Relaxed structures from a DFT study of the reaction Mo((CH3)3CN)2(N(CH3)2)2* → Mo((CH3)3CN)2(CH3NCH2)(N(CH3)2)* + H* on Mo(110) precovered with 11.4 Si per nm²

They can include metastable forms and reference structures, such as a clean host or a free molecule. Learned potentials proposed many of the starting structures, and made any amorphous part.

A slab (Mo100Si20), relaxed in rev-vdW-DF2 with the first 50 atoms held:
120
Lattice="13.6343 0 0 -4.5448 12.8545 0 0 0 27.5" pbc="T T F"
Mo 0 0 6
Mo 2.727 0 6
Mo 5.454 0 6
Mo 8.181 0 6
Mo 10.907 0 6
Mo -0.909 2.571 6
Mo 1.818 2.571 6
Mo 4.545 2.571 6
Mo 7.272 2.571 6
Mo 9.998 2.571 6
Mo -1.818 5.142 6
Mo 0.909 5.142 6
Mo 3.636 5.142 6
Mo 6.363 5.142 6
Mo 9.089 5.142 6
Mo -2.727 7.713 6
Mo 0 7.713 6
Mo 2.727 7.713 6
Mo 5.454 7.713 6
Mo 8.181 7.713 6
Mo -3.636 10.284 6
Mo -0.909 10.284 6
Mo 1.818 10.284 6
Mo 4.545 10.284 6
Mo 7.272 10.284 6
Mo 0.909 1.286 8.226
Mo 3.636 1.286 8.226
Mo 6.363 1.286 8.226
Mo 9.089 1.286 8.226
Mo 11.816 1.286 8.226
Mo 0 3.856 8.226
Mo 2.727 3.856 8.226
Mo 5.454 3.856 8.226
Mo 8.181 3.856 8.226
Mo 10.907 3.856 8.226
Mo -0.909 6.427 8.226
Mo 1.818 6.427 8.226
Mo 4.545 6.427 8.226
Mo 7.272 6.427 8.226
Mo 9.999 6.427 8.226
Mo -1.818 8.998 8.226
Mo 0.909 8.998 8.226
Mo 3.636 8.998 8.226
Mo 6.363 8.998 8.226
Mo 9.089 8.998 8.226
Mo -2.727 11.569 8.226
Mo 0 11.569 8.226
Mo 2.727 11.569 8.226
Mo 5.454 11.569 8.226
Mo 8.181 11.569 8.226
Mo 4.547 2.546 10.447
Mo 7.269 2.547 10.447
Mo -1.811 5.143 10.445
Mo 0.912 5.14 10.421
Mo 3.641 5.143 10.431
Mo 6.364 5.141 10.43
Mo 9.093 5.143 10.43
Mo -0.007 7.712 10.445
Mo 2.724 7.712 10.429
Mo 5.453 7.712 10.431
Mo 8.175 7.712 10.43
Mo 10.904 7.714 10.421
Mo 4.548 10.307 10.447
Mo 7.269 10.308 10.447
Mo -0.001 0.002 10.457
Mo 8.18 0 10.466
Mo 10.906 0.005 10.46
Mo 1.817 2.549 10.451
Mo 10.004 2.558 10.462
Mo 12.723 2.552 10.455
Mo -3.634 10.307 10.451
Mo -0.908 10.304 10.456
Mo 1.812 10.296 10.462
Mo 0.91 12.85 10.46
Mo -1.817 12.853 10.457
Mo 0.051 3.888 12.629
Mo 2.772 3.866 12.61
Mo 5.492 3.879 12.625
Mo 8.204 3.862 12.608
Mo 10.938 3.888 12.638
Mo 1.815 6.425 12.637
Mo 10.001 6.431 12.639
Mo -1.869 8.967 12.629
Mo 0.879 8.967 12.637
Mo 3.613 8.992 12.608
Mo 6.325 8.976 12.625
Mo 9.043 8.99 12.608
Mo 0.882 1.268 12.669
Mo 3.61 1.26 12.655
Mo 6.328 1.262 12.673
Mo 9.06 1.269 12.678
Mo 11.789 1.287 12.679
Mo -0.908 6.429 12.69
Mo 4.545 6.426 12.666
Mo 7.272 6.429 12.66
Mo -2.7 11.586 12.67
Mo 0.026 11.568 12.679
Mo 2.756 11.586 12.678
Mo 5.489 11.593 12.673
Mo 8.206 11.596 12.654
Si 4.667 2.414 14.645
Si 7.151 10.439 14.644
Si 1.995 2.386 14.651
Si 7.404 2.405 14.662
Si -0.775 2.451 14.655
Si 10.114 2.489 14.661
Si 9.586 4.957 14.7
Si 2.236 7.895 14.695
Si -1.041 10.399 14.654
Si 1.698 10.366 14.661
Si 4.413 10.45 14.662
Si 9.816 10.476 14.652
Si 1.722 4.869 14.784
Si 4.394 4.875 14.814
Si 7.069 4.854 14.817
Si 4.742 8.009 14.827
Si 7.437 7.97 14.804
Si 10.079 7.996 14.789
Si -0.778 4.885 14.905
Si -1.059 7.964 14.907
